Relaxed structures from a DFT study of Hg on Si's site in SiGe (F-43m)

They can include metastable forms and reference structures, such as a clean host or a free molecule. Learned potentials proposed many of the starting structures, and made any amorphous part.

A periodic cell (Ge128HgSi127, charge -1, net moment 1 μB), relaxed in r2SCAN:
256
Lattice="-11.0935 11.0935 11.0935 11.0935 -11.0935 11.0935 11.0935 11.0935 -11.0935" pbc="T T T"
Ge 8.321 8.32 -8.319
Si 6.936 9.706 -6.936
Ge 8.338 11.094 -5.565
Ge 13.863 5.584 -5.508
Ge 11.094 8.32 -5.544
Ge 5.548 13.865 -5.547
Si 15.257 4.166 -4.157
Si 6.935 6.93 -4.162
Si 4.166 9.7 -4.162
Si 9.708 9.707 -4.162
Si 6.959 12.477 -4.186
Si 4.158 15.25 -4.158
Si 12.482 6.96 -4.133
Ge 2.77 2.774 -2.772
Ge 8.319 2.773 -2.775
Ge 5.548 5.543 -2.774
Ge 11.093 5.546 -2.775
Ge 8.323 8.318 -2.774
Ge 5.584 11.096 -2.81
Ge 2.783 13.854 -2.769
Ge 8.317 13.867 -2.772
Ge 5.544 16.637 -2.77
Si 4.147 1.388 -1.375
Si 1.387 4.163 -1.385
Si 6.936 4.158 -1.387
Si 12.48 4.159 -1.389
Si 4.163 6.932 -1.392
Si 9.708 6.93 -1.387
Si 6.934 9.703 -1.392
Si 4.198 12.45 -1.423
Si 9.703 12.479 -1.385
Si 6.925 15.246 -1.379
Si 1.398 15.261 -1.394
Si 4.157 18.025 -1.382
Ge 2.827 11.039 -0.12
Ge 2.767 -0.001 0.006
Ge 8.32 0.002 0
Ge 13.865 0.001 -0.003
Ge 19.412 0 -0.001
Ge 0.002 2.776 0.004
Ge 5.545 2.775 0.002
Ge 11.096 2.77 -0.002
Ge 16.638 2.772 -0.001
Ge 8.327 5.538 0.001
Ge 13.864 5.545 0
Ge 2.773 5.552 0
Ge 0.003 8.336 0.004
Ge 5.559 8.307 0.002
Ge 11.091 8.321 0.002
Ge 8.314 11.093 0
Ge 5.53 13.863 0.005
Ge 2.783 16.636 0.013
Ge 0.001 19.411 0.002
Si 4.159 9.707 1.348
Si 4.159 -1.388 1.389
Si 9.717 -1.375 1.386
Si 15.249 -1.383 1.387
Si 1.387 1.388 1.388
Si 6.932 1.388 1.387
Si 12.48 1.386 1.386
Si 18.026 1.387 1.386
Si 15.241 4.149 1.386
Si -1.387 4.163 1.388
Si 4.159 4.164 1.387
Si 9.711 4.154 1.387
Si 1.384 6.94 1.386
Si 6.944 6.922 1.383
Si 12.478 6.934 1.387
Si 9.702 9.707 1.387
Hg 1.429 12.437 1.431
Si 6.926 12.482 1.386
Si -1.395 15.261 1.4
Si 4.197 15.289 1.418
Si 1.388 18.024 1.389
Ge 2.776 -2.776 2.777
Ge 8.338 -2.755 2.773
Ge 13.865 -2.774 2.774
Ge 0.004 -0.001 2.769
Ge 5.546 0 2.773
Ge 11.098 0.005 2.775
Ge 16.639 0 2.773
Ge -2.773 2.774 2.772
Ge 2.771 2.777 2.773
Ge 8.318 2.775 2.774
Ge 13.861 2.768 2.775
Ge 11.091 5.547 2.774
Ge 16.621 5.528 2.773
Ge -0.001 5.552 2.774
Ge 5.542 5.554 2.774
Ge 2.759 8.348 2.761
Ge 8.312 8.324 2.774
Ge -0.121 11.039 2.829
Ge 5.518 11.107 2.761
Ge 11.089 11.094 2.773
Ge -2.771 13.854 2.785
Ge 8.314 13.867 2.775
Ge 2.828 13.985 2.83
Ge 0.012 16.636 2.785
Si -1.376 1.388 4.149
Si 4.147 6.951 4.148
Si 6.915 9.719 4.149
Si 4.165 -4.158 4.167
Si 9.708 -4.157 4.16
Si 1.387 -1.388 4.16
Si 6.936 -1.384 4.161
Si 12.48 -1.386 4.162
Si 4.155 1.386 4.157
Si 9.706 1.389 4.161
Si 15.252 1.385 4.162
Si 1.385 4.164 4.161
Si 6.929 4.163 4.159
Si 12.477 4.16 4.161
Si 18.023 4.158 4.16
Si -1.394 6.932 4.164
Si 9.702 6.937 4.159
Si 15.249 6.93 4.161
Si -4.163 9.7 4.167
Si 1.346 9.707 4.161
Si -1.424 12.45 4.2
Si 4.16 12.52 4.162
Si 9.702 12.48 4.161
Si -4.159 15.249 4.159
Si 1.417 15.289 4.199
Si -1.384 18.025 4.159
Ge 8.323 -5.545 5.549
Ge 5.548 -2.769 5.55
Ge 11.094 -2.776 5.546
Ge 16.642 -2.776 5.542
Ge 2.772 0 5.547
Ge 8.321 0 5.547
Ge 13.869 -0.003 5.55
Ge 0 2.775 5.546
Ge 5.539 2.775 5.541
Ge 11.094 2.772 5.549
Ge -2.776 5.543 5.549
Ge 8.318 5.547 5.549
Ge 13.866 5.545 5.547
Ge 2.772 5.554 5.544
Ge 5.539 8.327 5.541
Ge 11.091 8.326 5.541
Ge 2.759 11.107 5.519
Ge 8.312 11.093 5.544
Ge 0.003 13.863 5.532
Ge -2.771 16.637 5.546
Ge 0.001 8.306 5.561
Ge -2.812 11.096 5.585
Ge -5.549 13.865 5.55
Ge 5.561 13.865 5.562
Si 9.708 -6.932 6.937
Si 6.935 -4.158 6.937
Si 12.482 -4.187 6.908
Si 4.159 -1.384 6.937
Si 9.709 -1.386 6.935
Si 1.385 1.388 6.934
Si 6.922 1.385 6.924
Si 12.481 1.384 6.936
Si -1.389 4.158 6.937
Si 4.158 4.163 6.931
Si 9.708 4.158 6.938
Si -4.163 6.93 6.937
Si 1.382 6.922 6.945
Si 6.929 6.937 6.93
Si 12.481 6.943 6.924
Si -6.938 9.706 6.938
Si -1.394 9.703 6.936
Si 4.147 9.719 6.917
Si 9.702 9.708 6.931
Si 1.384 12.482 6.928
Si 6.945 12.484 6.946
Si -1.381 15.246 6.927
Si -4.188 12.477 6.961
Ge 8.328 -8.32 8.33
Ge 5.548 -5.545 8.325
Ge 11.093 -5.545 8.321
Ge 2.772 -2.755 8.339
Ge 8.322 -2.772 8.324
Ge 13.863 -2.811 8.284
Ge -0.002 0.002 8.322
Ge 5.546 0 8.322
Ge 11.105 -0.011 8.324
Ge 2.772 2.775 8.32
Ge 8.307 2.767 8.309
Ge -0.001 5.538 8.329
Ge 5.547 5.547 8.32
Ge 11.099 5.557 8.31
Ge -8.321 8.32 8.323
Ge -2.776 8.318 8.324
Ge 2.772 8.323 8.313
Ge 8.319 8.319 8.32
Ge -5.566 11.094 8.339
Ge -0.001 11.093 8.316
Ge 5.542 11.093 8.313
Ge 11.091 11.093 8.32
Ge 2.773 13.867 8.316
Si 9.712 -9.706 9.713
Si 6.936 -6.932 9.71
Si 4.158 -4.157 9.71
Si 9.713 -4.152 9.714
Si 1.384 -1.375 9.719
Si 6.934 -1.385 9.711
Si 12.509 -1.425 9.671
Si 4.16 1.389 9.707
Si 9.696 1.374 9.698
Si 1.385 4.154 9.713
Si 6.936 4.158 9.71
Si -1.389 6.93 9.71
Si 4.158 6.937 9.704
Si 9.708 6.929 9.71
Si -4.164 9.707 9.71
Si 1.385 9.707 9.703
Si 6.929 9.708 9.704
Si 12.477 9.706 9.707
Si -1.387 12.479 9.704
Si 4.159 12.48 9.704
Ge 11.009 2.854 11.01
Ge 8.319 -5.545 11.094
Ge 5.545 -2.776 11.096
Ge 2.773 0.005 11.099
Ge 8.322 -0.011 11.106
Ge -0.004 2.77 11.097
Ge 5.547 2.772 11.096
Ge -2.776 5.546 11.094
Ge 2.772 5.547 11.093
Ge 8.308 5.557 11.101
Ge -5.545 8.32 11.096
Ge 0 8.321 11.092
Ge 5.54 8.326 11.092
Si 6.906 -4.187 12.484
Si 4.16 -1.386 12.482
Si 9.669 -1.425 12.511
Si 1.385 1.386 12.482
Si 6.935 1.384 12.483
Si -1.391 4.159 12.482
Si 4.16 4.16 12.479
Si 1.385 6.933 12.48
Si 6.923 6.943 12.482
Si -4.134 6.96 12.484
Si 9.706 9.706 12.479
Ge 2.772 -2.774 13.867
Ge 8.282 -2.811 13.865
Ge 5.548 -0.003 13.871
Ge 2.773 2.768 13.862
Ge -0.002 5.545 13.865
Ge 5.546 5.545 13.868
Ge -5.51 5.584 13.865
Si 1.384 4.149 15.243
Si 1.386 -1.383 15.25
Si 4.16 1.385 15.254
Si -4.159 4.166 15.258
Si 4.159 6.93 15.251
Ge 5.541 -2.776 16.643
Ge 2.772 0 16.641
Ge -0.003 2.772 16.64
Ge 2.772 5.528 16.622
Si 1.385 1.387 18.027
Si 4.158 4.158 18.025

A periodic cell (Ge128HgSi127, charge -2), relaxed in r2SCAN:
256
Lattice="-11.0935 11.0935 11.0935 11.0935 -11.0935 11.0935 11.0935 11.0935 -11.0935" pbc="T T T"
Si 6.937 9.704 -6.936
Si 12.481 9.702 -6.934
Ge 8.335 11.094 -5.562
Ge 13.857 5.573 -5.52
Ge 5.547 8.319 -5.548
Ge 11.093 8.315 -5.547
Ge 5.544 13.866 -5.541
Si 15.257 4.165 -4.161
Si 6.937 6.929 -4.164
Si 4.164 9.702 -4.157
Si 9.709 9.704 -4.164
Si 6.954 12.475 -4.181
Si 12.484 6.955 -4.138
Si 4.148 15.243 -4.147
Ge 2.772 2.775 -2.772
Ge 5.547 5.545 -2.774
Ge 11.093 5.545 -2.777
Ge 8.321 8.319 -2.774
Ge 5.572 11.102 -2.799
Ge 8.314 13.866 -2.771
Ge 5.541 16.635 -2.768
Ge 2.772 19.409 -2.771
Ge 2.766 13.861 -2.749
Si 4.149 1.387 -1.376
Si 15.252 1.389 -1.391
Si 1.388 4.165 -1.385
Si 6.937 4.157 -1.389
Si 12.481 4.159 -1.391
Si 4.164 6.935 -1.391
Si 9.709 6.929 -1.389
Si 1.423 9.689 -1.403
Si 6.93 9.702 -1.391
Si 4.176 12.443 -1.403
Si 9.701 12.478 -1.385
Si 6.92 15.243 -1.376
Si 4.148 18.014 -1.376
Si 1.384 20.796 -1.385
Ge 2.836 11.03 -0.063
Ge 2.767 -0.003 0.006
Ge 8.319 0.001 -0.001
Ge 13.861 0.005 -0.003
Ge 19.413 -0.001 0.001
Ge 0.004 2.777 0.006
Ge 5.545 2.775 0.001
Ge 11.097 2.768 -0.003
Ge 16.639 2.773 -0.001
Ge 8.335 5.531 0.001
Ge 13.865 5.546 -0.001
Ge 2.773 5.554 0
Ge 0.005 8.344 0.007
Ge 5.572 8.294 0.009
Ge 11.091 8.321 0.001
Ge 8.311 11.093 0
Ge 5.522 13.861 0.007
Ge 2.766 16.616 0.007
Ge -0.001 19.406 0
Si 4.176 9.69 1.35
Si 4.158 -1.391 1.389
Si 9.716 -1.376 1.387
Si 15.242 -1.376 1.387
Si 1.386 1.387 1.387
Si 6.932 1.387 1.387
Si 12.479 1.387 1.387
Si 18.026 1.387 1.387
Si 9.716 4.15 1.387
Si 15.242 4.15 1.387
Si -1.387 4.165 1.389
Si 4.158 4.165 1.385
Si 1.386 6.944 1.387
Si 6.954 6.912 1.382
Si 12.479 6.933 1.387
Si -1.405 9.689 1.425
Si 9.701 9.708 1.385
Hg 1.385 12.48 1.387
Si 6.921 12.48 1.387
Si 4.176 15.271 1.425
Si 1.386 18.016 1.387
Si -1.387 20.796 1.385
Ge 8.335 -2.758 2.773
Ge 13.865 -2.773 2.776
Ge 0.004 -0.003 2.769
Ge 5.545 -0.001 2.773
Ge 11.097 0.005 2.777
Ge 16.639 0 2.775
Ge -2.774 2.775 2.773
Ge 2.767 2.777 2.769
Ge 8.319 2.773 2.775
Ge 13.861 2.768 2.777
Ge 11.093 5.546 2.775
Ge 16.623 5.531 2.773
Ge -0.002 5.554 2.774
Ge 5.544 5.551 2.773
Ge 2.766 8.344 2.768
Ge 8.314 8.321 2.774
Ge -0.065 11.03 2.838
Ge 5.522 11.1 2.768
Ge -2.751 13.861 2.768
Ge 2.836 13.93 2.838
Ge 8.311 13.867 2.774
Ge 0.005 16.616 2.768
Ge -2.773 19.409 2.774
Ge 2.773 19.406 2.774
Si 4.164 -4.162 4.166
Si 9.709 -4.155 4.163
Si 6.937 -1.384 4.163
Si 12.481 -1.386 4.165
Si -1.377 1.387 4.15
Si 4.149 1.387 4.15
Si 9.707 1.389 4.165
Si 15.252 1.385 4.165
Si 1.384 4.165 4.16
Si 6.928 4.163 4.158
Si 12.477 4.159 4.165
Si 18.021 4.157 4.163
Si -1.393 6.935 4.166
Si 4.148 6.946 4.15
Si 9.703 6.938 4.158
Si 15.249 6.929 4.163
Si -4.159 9.702 4.166
Si 1.348 9.689 4.178
Si 6.92 9.717 4.15
Si -1.405 12.443 4.178
Si 4.176 12.518 4.178
Si 9.701 12.482 4.16
Si -4.148 15.243 4.15
Si 1.423 15.271 4.178
Si -1.377 18.014 4.15
Ge 8.321 -5.545 5.549
Ge 5.547 -2.771 5.549
Ge 2.772 -0.001 5.547
Ge -0.001 2.775 5.547
Ge 5.53 2.773 5.531
Ge -2.776 5.545 5.549
Ge 8.318 5.548 5.545
Ge 2.772 5.551 5.546
Ge -5.55 8.319 5.549
Ge 5.541 8.325 5.542
Ge 11.093 8.336 5.532
Ge 2.766 11.1 5.524
Ge 8.314 11.094 5.546
Ge -5.543 13.866 5.546
Ge 0.005 13.861 5.524
Ge -2.77 16.635 5.542
Ge 11.093 -2.772 5.552
Ge 8.32 0.001 5.552
Ge 13.866 0 5.555
Ge 11.092 2.774 5.555
Ge 13.865 5.545 5.552
Ge 0.007 8.294 5.574
Ge -2.801 11.102 5.574
Ge 5.572 13.858 5.574
Si 9.709 -6.931 6.939
Si 6.937 -4.155 6.939
Si 12.484 -4.182 6.913
Si 4.162 -1.384 6.939
Si 9.716 -1.376 6.947
Si 1.386 1.387 6.934
Si 6.911 1.392 6.912
Si 12.479 1.387 6.945
Si -1.39 4.157 6.939
Si 4.156 4.163 6.929
Si 9.701 4.165 6.936
Si -4.166 6.929 6.939
Si 6.928 6.938 6.929
Si 12.474 6.955 6.913
Si -6.938 9.704 6.939
Si -1.393 9.702 6.932
Si 4.148 9.717 6.921
Si 9.703 9.71 6.929
Si 1.386 12.48 6.923
Si -1.377 15.243 6.921
Si 1.38 6.912 6.956
Si -4.183 12.475 6.956
Si 6.954 12.486 6.956
Ge 8.335 -8.321 8.337
Ge 5.547 -5.545 8.323
Ge 11.093 -5.542 8.322
Ge 2.772 -2.758 8.337
Ge 8.324 -2.768 8.326
Ge 13.857 -2.8 8.294
Ge -0.003 0.001 8.321
Ge 5.55 0.001 8.322
Ge 11.099 0.006 8.344
Ge 2.774 2.773 8.321
Ge 8.292 2.765 8.294
Ge 0 5.531 8.337
Ge 5.543 5.548 8.319
Ge 11.101 5.573 8.294
Ge -2.776 8.319 8.323
Ge 2.772 8.321 8.316
Ge 8.318 8.322 8.319
Ge -5.564 11.094 8.337
Ge -0.001 11.093 8.313
Ge 5.544 11.094 8.316
Ge -2.773 13.866 8.316
Ge 2.773 13.867 8.313
Si 9.716 -9.707 9.718
Si 6.937 -6.931 9.71
Si 4.161 -4.155 9.71
Si 9.716 -4.147 9.718
Si 1.386 -1.376 9.718
Si 6.945 -1.376 9.718
Si 4.164 1.389 9.708
Si 9.688 1.424 9.69
Si 1.385 4.15 9.718
Si 6.934 4.165 9.702
Si 12.441 4.177 9.69
Si -1.39 6.929 9.71
Si 4.156 6.938 9.705
Si 9.701 6.931 9.702
Si -4.166 9.704 9.71
Si 1.384 9.708 9.703
Si 6.928 9.71 9.705
Si -1.387 12.478 9.703
Ge 11.029 2.837 11.031
Ge 8.32 -5.542 11.095
Ge 5.55 -2.772 11.095
Ge 2.775 0.005 11.099
Ge 8.343 0.006 11.1
Ge -0.004 2.768 11.099
Ge 5.553 2.774 11.094
Ge -2.779 5.545 11.095
Ge 2.774 5.546 11.095
Ge 8.292 5.573 11.103
Ge -5.549 8.315 11.095
Ge -0.001 8.321 11.093
Ge 5.53 8.336 11.095
Si 9.688 4.177 12.443
Si 6.911 -4.182 12.486
Si 4.164 -1.386 12.483
Si 1.386 1.387 12.481
Si 6.943 1.387 12.481
Si -1.392 4.159 12.483
Si 4.164 4.159 12.479
Si 1.386 6.933 12.481
Si -4.14 6.955 12.486
Si 6.911 6.955 12.475
Ge 2.774 -2.773 13.867
Ge 8.292 -2.8 13.859
Ge -0.004 0.005 13.863
Ge 5.553 0 13.868
Ge 2.775 2.768 13.862
Ge -0.003 5.546 13.867
Ge 5.55 5.545 13.867
Ge -5.521 5.573 13.859
Si 1.385 -1.376 15.244
Si 1.386 4.15 15.244
Si 4.164 1.385 15.253
Si -4.163 4.165 15.259
Si 4.162 6.929 15.251
Ge 2.774 0.001 16.64
Ge -0.003 2.773 16.64
Ge 2.772 5.531 16.625
Si 1.386 1.387 18.028
Si 4.162 4.157 18.023
Ge -0.001 -0.002 19.415
